Relaxed structures: I4/mcm Ir3Si(110) on Fm-3m Al(110)

3 cells of Ir3Si(110) on 8 of Al(110), with [001] along [001]; the film is strained by +1.5% and −0.1% in the plane and −0.3% along its normal. The learned potential PET-MAD placed the film on the substrate, for up to three pairs of terminations. DFT then relaxed up to 6 Å on each side of the interface, with the rest of the substrate held and the rest of the film rigid, and the same atoms of each slab alone.

The interface (72 Al, 72 Ir and 24 Si atoms), relaxed in r2SCAN+rVV10:
168
Lattice="0 7.9555 0 -11.2508 -3.9777 0 0 0 40.32" pbc="T T F"
Al -8.438 0.001 7.284
Al -5.626 0.001 7.284
Al -2.813 0.001 7.284
Al 0 0.001 7.284
Al -8.438 3.978 7.284
Al -5.626 3.978 7.284
Al -2.813 3.978 7.284
Al 0 3.978 7.284
Al -9.845 -1.99 8.604
Al -7.033 -1.99 8.604
Al -9.845 1.988 8.604
Al -7.033 1.988 8.604
Al -4.22 1.988 8.604
Al -1.407 1.988 8.604
Al -4.22 5.965 8.604
Al -1.407 5.965 8.604
Al -8.437 -0.001 10.076
Al -5.624 -0.001 10.076
Al -2.812 -0.001 10.076
Al -8.437 3.976 10.076
Al -5.624 3.976 10.076
Al -2.812 3.976 10.076
Al 0.001 3.976 10.076
Al 0.001 7.954 10.076
Al -9.843 -1.991 11.446
Al -7.031 -1.991 11.446
Al -9.843 1.987 11.446
Al -7.031 1.987 11.446
Al -4.218 1.987 11.446
Al -1.405 1.987 11.446
Al -4.218 5.965 11.446
Al -1.405 5.965 11.446
Al -8.438 0 12.886
Al -5.625 0 12.886
Al -2.813 0 12.886
Al 0 0 12.886
Al -8.438 3.978 12.886
Al -5.625 3.978 12.886
Al -2.813 3.978 12.886
Al 0 3.978 12.886
Al -4.177 1.991 14.149
Al -6.973 -1.986 14.221
Al -9.885 1.986 14.214
Al -9.863 -1.983 14.318
Al -7.098 1.998 14.27
Al -1.41 1.994 14.313
Al -1.423 5.947 14.349
Al -4.176 5.979 14.595
Al -5.566 3.624 15.745
Al -8.303 -0.04 15.768
Al -5.573 0.402 15.764
Al -8.3 4.05 15.758
Al -0.144 3.905 15.939
Al -0.2 0.053 15.952
Al -2.86 3.567 15.994
Al -2.901 0.658 16.142
Al -6.199 -1.971 16.697
Al -9.783 2.012 16.733
Al -2.386 6.052 16.899
Al -9.708 -1.981 17.002
Al -6.061 0.105 18.445
Al -4.02 2.017 18.468
Al -6.049 3.929 18.451
Al -9.77 0.13 18.623
Al -0.645 2.024 18.56
Al -9.769 3.891 18.631
Al -2.324 3.918 18.597
Al -2.325 0.142 18.669
Al -8.078 2.016 18.713
Al -0.206 5.99 18.724
Al -7.59 -1.968 18.841
Al -4.528 6.004 18.777
Ir -9.798 -1.965 19.737
Ir -2.328 5.992 19.741
Ir -6.012 2.015 19.843
Ir -7.89 0.032 20.283
Ir -4.208 0.035 20.293
Ir -0.417 0.033 20.271
Ir -7.894 3.994 20.305
Ir -4.196 3.994 20.254
Ir -0.427 3.997 20.278
Ir -9.787 2.01 20.746
Ir -2.308 2.015 20.651
Ir -6.044 -1.967 20.84
Ir -11.186 -1.981 22.12
Ir -8.417 -1.942 22.141
Si -2.326 0.037 22.129
Ir -4.643 2.041 22.147
Si -2.281 3.992 22.129
Ir -3.676 5.966 22.132
Ir -0.916 6.014 22.128
Si -9.819 0.025 22.171
Si -6.022 0.037 22.212
Ir -7.428 1.996 22.156
Si -9.778 4.005 22.168
Si -6.056 3.995 22.215
Ir -6.043 -1.96 23.55
Ir -9.803 2.017 23.519
Ir -2.287 2.015 23.492
Ir -7.925 0.028 24.009
Ir -4.16 0.027 23.956
Ir -0.423 0.027 23.996
Ir -7.923 4.003 23.963
Ir -4.164 4.002 24.006
Ir -0.422 4.004 23.95
Ir -9.801 -1.964 24.464
Ir -6.042 2.012 24.475
Ir -2.292 5.99 24.464
Ir -7.439 -2.017 25.826
Si -9.749 0.04 25.822
Si -6.094 0.015 25.832
Si -2.248 0.04 25.822
Ir -11.189 1.961 25.826
Ir -3.689 1.961 25.826
Ir -8.403 2.072 25.827
Ir -0.902 2.071 25.827
Si -9.844 3.993 25.832
Si -5.999 4.018 25.822
Si -2.344 3.993 25.832
Ir -4.652 6.049 25.827
Ir -9.794 -1.955 27.188
Ir -6.044 2.023 27.188
Ir -2.294 6.001 27.188
Ir -7.913 0.028 27.625
Ir -0.413 0.028 27.625
Ir -4.163 4.006 27.625
Ir -4.173 0.026 27.712
Ir -7.923 4.004 27.712
Ir -0.423 4.004 27.712
Ir -6.046 -1.967 28.152
Ir -9.796 2.011 28.152
Ir -2.296 2.011 28.152
Ir -11.197 -1.998 29.519
Ir -8.392 -1.925 29.52
Si -9.827 -0.007 29.465
Si -2.326 -0.007 29.465
Si -6.012 0.059 29.459
Ir -7.447 1.979 29.519
Ir -4.641 2.053 29.52
Si -9.762 4.037 29.459
Si -6.077 3.971 29.465
Si -2.262 4.037 29.459
Ir -3.697 5.957 29.519
Ir -0.891 6.031 29.52
Ir -6.047 -1.957 30.875
Ir -9.797 2.02 30.875
Ir -2.297 2.021 30.875
Ir -4.169 0.029 31.314
Ir -7.92 4.007 31.314
Ir -0.419 4.007 31.314
Ir -7.924 0.03 31.363
Ir -0.424 0.03 31.363
Ir -4.174 4.008 31.363
Ir -9.794 -1.964 31.915
Ir -6.044 2.013 31.915
Ir -2.294 5.991 31.915
Si -6.058 -0.082 33.007
Si -9.782 0.129 33.01
Si -2.282 0.13 33.01
Si -9.808 3.896 33.007
Si -2.308 3.896 33.007
Si -6.032 4.107 33.01
Ir -7.45 -1.989 33.17
Ir -11.2 1.989 33.17
Ir -8.39 2.04 33.173
Ir -3.699 1.989 33.17
Ir -0.89 2.04 33.173
Ir -4.64 6.017 33.173

The strained slab of I4/mcm Ir3Si(110) alone (72 Ir and 24 Si atoms), relaxed in r2SCAN+rVV10:
96
Lattice="0 7.9555 0 -11.2508 -3.9777 0 0 0 26.88" pbc="T T F"
Ir -0.814 5.151 6.775
Ir -3.1 -0.909 6.937
Ir -5.385 3.133 6.891
Ir -5.084 0.624 6.964
Ir -10.137 -0.459 7.122
Ir -3.325 4.459 7.108
Si -9.867 -2.925 7.188
Ir -0.632 -0.165 7.264
Ir -7.615 0.079 7.295
Ir -7.737 3.986 7.302
Ir -5.647 -1.96 7.505
Ir -2.565 1.75 7.582
Ir -9.773 2.275 7.699
Si -1.609 3.756 8.639
Ir -8.397 -1.939 8.95
Ir -0.001 1.925 8.999
Si -6.068 0.035 9.118
Ir -7.492 2.02 9.068
Ir -4.717 2.018 9.096
Si -6.117 3.996 9.112
Ir -0.847 6.053 9.149
Si -2.303 -0.005 9.184
Ir -3.597 5.902 9.165
Si -9.761 0.009 9.335
Ir -6.022 -1.962 10.341
Ir -2.342 2.082 10.341
Ir -9.766 2.124 10.382
Ir -0.41 3.991 10.829
Ir -7.905 0.014 10.893
Ir -4.143 0.027 10.856
Ir -0.439 0.048 10.936
Ir -7.91 4.03 10.855
Ir -4.206 3.996 10.925
Ir -9.793 -1.991 11.304
Ir -6.054 1.998 11.369
Ir -2.283 5.953 11.389
Ir -7.442 -2.014 12.72
Si -9.752 0.043 12.715
Si -6.097 0.018 12.726
Si -2.251 0.043 12.715
Ir -11.192 1.964 12.72
Ir -3.691 1.963 12.72
Ir -8.405 2.074 12.72
Ir -0.905 2.074 12.72
Si -9.847 3.996 12.726
Si -6.001 4.02 12.715
Si -2.347 3.996 12.726
Ir -4.655 6.052 12.72
Ir -9.797 -1.952 14.081
Ir -6.047 2.026 14.081
Ir -2.296 6.004 14.081
Ir -7.916 0.031 14.519
Ir -0.415 0.031 14.519
Ir -4.166 4.009 14.519
Ir -4.176 0.029 14.606
Ir -7.926 4.007 14.606
Ir -0.425 4.007 14.606
Ir -6.048 -1.964 15.046
Ir -9.799 2.014 15.046
Ir -2.298 2.014 15.046
Ir -11.2 -1.996 16.413
Ir -8.395 -1.922 16.413
Si -9.83 -0.004 16.359
Si -2.329 -0.004 16.359
Si -6.015 0.062 16.352
Ir -7.45 1.982 16.413
Ir -4.644 2.056 16.413
Si -9.765 4.04 16.352
Si -6.079 3.974 16.359
Si -2.264 4.04 16.352
Ir -3.7 5.96 16.413
Ir -0.894 6.034 16.413
Ir -6.05 -1.955 17.768
Ir -9.8 2.023 17.768
Ir -2.299 2.023 17.768
Ir -4.172 0.032 18.207
Ir -7.922 4.01 18.207
Ir -0.422 4.01 18.207
Ir -7.927 0.033 18.257
Ir -0.426 0.033 18.257
Ir -4.177 4.011 18.257
Ir -9.797 -1.962 18.808
Ir -6.047 2.016 18.808
Ir -2.297 5.994 18.808
Si -6.061 -0.079 19.901
Si -9.785 0.132 19.903
Si -2.284 0.132 19.903
Si -9.811 3.898 19.901
Si -2.311 3.898 19.901
Si -6.035 4.11 19.903
Ir -7.452 -1.986 20.064
Ir -11.203 1.992 20.064
Ir -8.393 2.042 20.066
Ir -3.702 1.992 20.064
Ir -0.892 2.042 20.066
Ir -4.643 6.02 20.066

The interface (72 Al, 72 Ir and 24 Si atoms), relaxed in r2SCAN+rVV10:
168
Lattice="0 7.9555 0 -11.2508 -3.9777 0 0 0 40.32" pbc="T T F"
Al -8.438 0.001 6.805
Al -5.626 0.001 6.805
Al -2.813 0.001 6.805
Al 0 0.001 6.805
Al -8.438 3.978 6.805
Al -5.626 3.978 6.805
Al -2.813 3.978 6.805
Al 0 3.978 6.805
Al -9.845 -1.99 8.124
Al -7.033 -1.99 8.124
Al -9.845 1.988 8.124
Al -7.033 1.988 8.124
Al -4.22 1.988 8.124
Al -1.407 1.988 8.124
Al -4.22 5.965 8.124
Al -1.407 5.965 8.124
Al -8.437 -0.001 9.597
Al -5.624 -0.001 9.597
Al -2.812 -0.001 9.597
Al -8.437 3.976 9.597
Al -5.624 3.976 9.597
Al -2.812 3.976 9.597
Al 0.001 3.976 9.597
Al 0.001 7.954 9.597
Al -9.843 -1.991 10.967
Al -7.031 -1.991 10.967
Al -9.843 1.987 10.967
Al -7.031 1.987 10.967
Al -4.218 1.987 10.967
Al -1.405 1.987 10.967
Al -4.218 5.965 10.967
Al -1.405 5.965 10.967
Al -8.438 0 12.407
Al -5.625 0 12.407
Al -2.813 0 12.407
Al 0 0 12.407
Al -8.438 3.978 12.407
Al -5.625 3.978 12.407
Al -2.813 3.978 12.407
Al 0 3.978 12.407
Al -9.897 -1.978 13.8
Al -7.059 -1.992 13.804
Al -7.029 1.998 13.774
Al -4.189 5.949 13.812
Al -9.878 2.02 13.867
Al -1.485 1.984 13.948
Al -1.419 5.961 13.871
Al -4.25 1.98 13.961
Al -5.59 -0.17 15.229
Al -8.548 0.095 15.248
Al -8.458 4.006 15.241
Al -0.045 0.019 15.254
Al -2.817 4.018 15.301
Al -0.06 3.993 15.263
Al -2.852 -0.12 15.405
Al -5.58 4.116 15.355
Al -6.863 1.894 16.411
Al -10.067 -1.977 16.56
Al -7.296 -1.809 16.601
Al -1.263 6.029 16.777
Al -1.736 1.96 17.022
Al -9.711 2.262 16.991
Al -4.551 0.95 17.374
Al -4.745 6.153 17.575
Al -7.69 3.811 17.836
Al -2.974 4.202 17.926
Al -10.996 -0.013 18.038
Al -7.104 0.429 18.548
Al -11.24 -3.201 18.732
Al -2.447 -0.603 18.786
Ir -11.237 2.256 18.939
Al -5.263 3.534 18.911
Ir -6.797 -2.187 19.006
Al -9.105 -1.401 19.056
Ir -3.231 1.927 19.107
Ir -4.966 -0.235 19.603
Ir -1.438 3.896 19.741
Ir -9.053 4.08 19.76
Ir -7.514 -0.095 20.912
Ir -10.286 0.007 20.886
Si -8.866 1.909 20.945
Ir -6.577 3.738 20.994
Ir -3.809 3.898 21.037
Ir -2.803 -0.1 21.133
Ir -0.097 -0.015 21.108
Si -5.078 1.845 21.08
Si -1.476 1.9 21.109
Si -5.264 5.794 21.135
Si -1.392 5.896 21.144
Si -8.948 -2.017 21.454
Ir -5.195 -0.111 22.381
Ir -8.953 3.773 22.436
Ir -1.43 3.872 22.44
Ir -10.82 -2.074 22.919
Ir -7.034 -2.113 22.875
Ir -7.072 1.849 22.879
Ir -10.838 1.861 22.895
Ir -3.319 1.911 22.905
Ir -3.323 5.86 22.897
Ir -8.934 -0.112 23.329
Ir -1.439 -0.078 23.409
Ir -5.203 3.869 23.363
Ir -6.571 -0.164 24.727
Ir -3.821 -0.062 24.739
Si -8.868 1.873 24.732
Si -5.255 1.877 24.738
Ir -10.31 3.808 24.748
Ir -7.559 3.905 24.738
Ir -2.819 3.852 24.744
Ir -0.06 3.897 24.744
Si -1.461 5.862 24.729
Si -8.997 -2.099 24.759
Si -1.436 1.898 24.812
Si -5.118 5.856 24.766
Ir -8.942 -0.112 26.101
Ir -1.441 -0.112 26.101
Ir -5.192 3.866 26.101
Ir -10.811 -2.106 26.539
Ir -7.061 1.871 26.539
Ir -3.311 5.849 26.539
Ir -7.071 -2.109 26.626
Ir -10.821 1.869 26.626
Ir -3.321 1.869 26.626
Ir -5.194 -0.124 27.066
Ir -8.944 3.854 27.066
Ir -1.443 3.854 27.066
Si -8.897 -2.095 28.421
Ir -10.337 -0.174 28.426
Ir -2.836 -0.174 28.426
Ir -7.55 -0.063 28.426
Si -8.992 1.858 28.432
Si -5.146 1.883 28.421
Si -1.492 1.858 28.432
Ir -6.587 3.804 28.426
Ir -3.8 3.914 28.426
Si -5.242 5.836 28.432
Si -1.396 5.861 28.421
Ir -0.05 7.892 28.426
Ir -5.196 -0.113 29.779
Ir -8.946 3.865 29.779
Ir -1.445 3.865 29.779
Ir -10.828 -2.105 30.25
Ir -7.068 -2.105 30.281
Ir -10.818 1.873 30.281
Ir -7.078 1.872 30.25
Ir -3.317 1.873 30.281
Ir -3.328 5.85 30.25
Ir -8.946 -0.122 30.718
Ir -1.446 -0.122 30.718
Ir -5.196 3.856 30.718
Si -8.948 -2.154 32.094
Ir -6.591 -0.156 32.103
Ir -3.793 -0.079 32.106
Si -5.198 1.824 32.094
Si -8.941 1.913 32.094
Si -1.44 1.913 32.094
Ir -10.342 3.822 32.103
Ir -2.841 3.822 32.103
Ir -7.543 3.898 32.106
Ir -0.043 3.898 32.106
Si -1.448 5.802 32.094
Si -5.191 5.891 32.094
Ir -8.94 -0.121 33.372
Ir -1.44 -0.121 33.372
Ir -5.19 3.856 33.372
Ir -10.821 -2.109 33.639
Ir -7.07 1.869 33.639
Ir -3.32 5.847 33.639

The strained slab of I4/mcm Ir3Si(110) alone (72 Ir and 24 Si atoms), relaxed in r2SCAN+rVV10:
96
Lattice="0 7.9555 0 -11.2508 -3.9777 0 0 0 28" pbc="T T F"
Ir -7.106 -2.099 6.967
Ir -10.856 1.879 6.967
Ir -3.356 1.879 6.967
Ir -5.231 -0.111 7.198
Ir -8.982 3.867 7.198
Ir -1.481 3.867 7.198
Si -8.979 -2.056 8.497
Ir -10.376 -0.149 8.452
Ir -7.588 -0.069 8.45
Ir -2.876 -0.149 8.452
Si -8.987 1.84 8.505
Si -1.486 1.84 8.505
Si -5.229 1.922 8.497
Ir -6.626 3.828 8.452
Ir -3.838 3.909 8.45
Si -5.236 5.817 8.505
Si -1.479 5.899 8.497
Ir -0.087 7.886 8.45
Ir -5.233 -0.103 9.835
Ir -8.983 3.875 9.835
Ir -1.483 3.875 9.835
Ir -10.861 -2.096 10.282
Ir -7.104 -2.096 10.312
Ir -10.854 1.882 10.312
Ir -7.111 1.881 10.282
Ir -3.354 1.882 10.312
Ir -3.361 5.859 10.282
Ir -8.983 -0.113 10.806
Ir -1.482 -0.113 10.806
Ir -5.232 3.865 10.806
Ir -6.609 -0.148 12.148
Ir -3.859 -0.063 12.148
Ir -10.359 3.83 12.148
Ir -2.858 3.83 12.148
Ir -7.609 3.915 12.148
Ir -0.109 3.915 12.148
Si -9.035 -2.095 12.177
Si -8.932 1.885 12.162
Si -5.285 1.882 12.177
Si -1.431 1.885 12.162
Si -5.182 5.863 12.162
Si -1.534 5.86 12.177
Ir -8.985 -0.097 13.518
Ir -1.484 -0.097 13.518
Ir -5.235 3.881 13.518
Ir -10.854 -2.092 13.956
Ir -7.114 -2.094 14.043
Ir -10.864 1.884 14.043
Ir -7.104 1.886 13.956
Ir -3.364 1.884 14.043
Ir -3.354 5.864 13.956
Ir -5.237 -0.109 14.482
Ir -8.987 3.869 14.482
Ir -1.486 3.869 14.482
Si -8.94 -2.08 15.838
Ir -10.38 -0.159 15.842
Ir -2.879 -0.159 15.842
Ir -7.593 -0.049 15.843
Si -9.035 1.873 15.849
Si -5.189 1.898 15.838
Si -1.535 1.873 15.849
Ir -6.63 3.818 15.842
Ir -3.843 3.929 15.843
Si -5.285 5.851 15.849
Si -1.439 5.875 15.838
Ir -0.093 7.907 15.843
Ir -5.239 -0.098 17.195
Ir -8.989 3.88 17.195
Ir -1.488 3.88 17.195
Ir -10.871 -2.091 17.667
Ir -7.111 -2.091 17.698
Ir -10.861 1.887 17.698
Ir -7.121 1.887 17.667
Ir -3.361 1.887 17.698
Ir -3.37 5.865 17.667
Ir -8.989 -0.107 18.135
Ir -1.489 -0.107 18.135
Ir -5.239 3.871 18.135
Si -8.992 -2.139 19.511
Ir -6.635 -0.141 19.519
Ir -3.836 -0.065 19.522
Si -5.241 1.839 19.511
Si -8.984 1.928 19.51
Si -1.483 1.928 19.51
Ir -10.385 3.837 19.519
Ir -2.884 3.837 19.519
Ir -7.586 3.913 19.522
Ir -0.086 3.913 19.522
Si -1.491 5.817 19.511
Si -5.234 5.905 19.51
Ir -8.983 -0.107 20.789
Ir -1.483 -0.107 20.789
Ir -5.233 3.871 20.789
Ir -10.864 -2.094 21.056
Ir -7.113 1.884 21.056
Ir -3.363 5.862 21.056
